Relaxed structures from a DFT study of a free-standing 1.78 nm thick (101) film of MoSi2 (I4/mmm); 18 atomic layers, both faces Si-terminated and cut 0.99 Å above the next Mo layer

They can include metastable forms, forms that only their symmetry keeps from distorting, and reference structures, such as a clean host or a free molecule. Many lattices were held, and may come from another functional.

A film (6 Mo and 12 Si atoms), relaxed in PBEsol:
18
Lattice="3.2033 0 0 1.6017 4.2253 0 0 0 31.8" pbc="T T F"
Si 3.203 3.524 7.697
Mo 1.602 1.76 8.599
Si 1.602 4.223 9.491
Si 3.203 2.402 10.47
Mo 1.602 0.601 11.498
Si 1.602 3.027 12.457
Si 3.203 1.204 13.434
Mo 3.203 3.632 14.43
Si 1.602 1.835 15.412
Si 3.203 0.011 16.388
Mo 3.203 2.44 17.37
Si 1.602 0.642 18.366
Si 1.602 3.044 19.343
Mo 3.203 1.245 20.302
Si 3.203 3.669 21.33
Si 1.602 1.848 22.309
Mo 3.203 0.086 23.201
Si 3.203 2.548 24.103

A film (6 Mo and 12 Si atoms), relaxed in r2SCAN:
18
Lattice="3.2033 0 0 1.6017 4.2253 0 0 0 31.8" pbc="T T F"
Si 3.203 3.539 7.67
Mo 1.602 1.775 8.563
Si 3.203 0.01 9.462
Si 3.203 2.411 10.444
Mo 1.602 0.608 11.476
Si 1.602 3.033 12.443
Si 3.203 1.207 13.422
Mo 3.203 3.634 14.422
Si 1.602 1.836 15.411
Si 3.203 0.01 16.389
Mo 3.203 2.437 17.378
Si 1.602 0.64 18.378
Si 1.602 3.039 19.357
Mo 3.203 1.238 20.324
Si 3.203 3.66 21.356
Si 1.602 1.836 22.338
Mo 3.203 0.071 23.237
Si 3.203 2.533 24.13
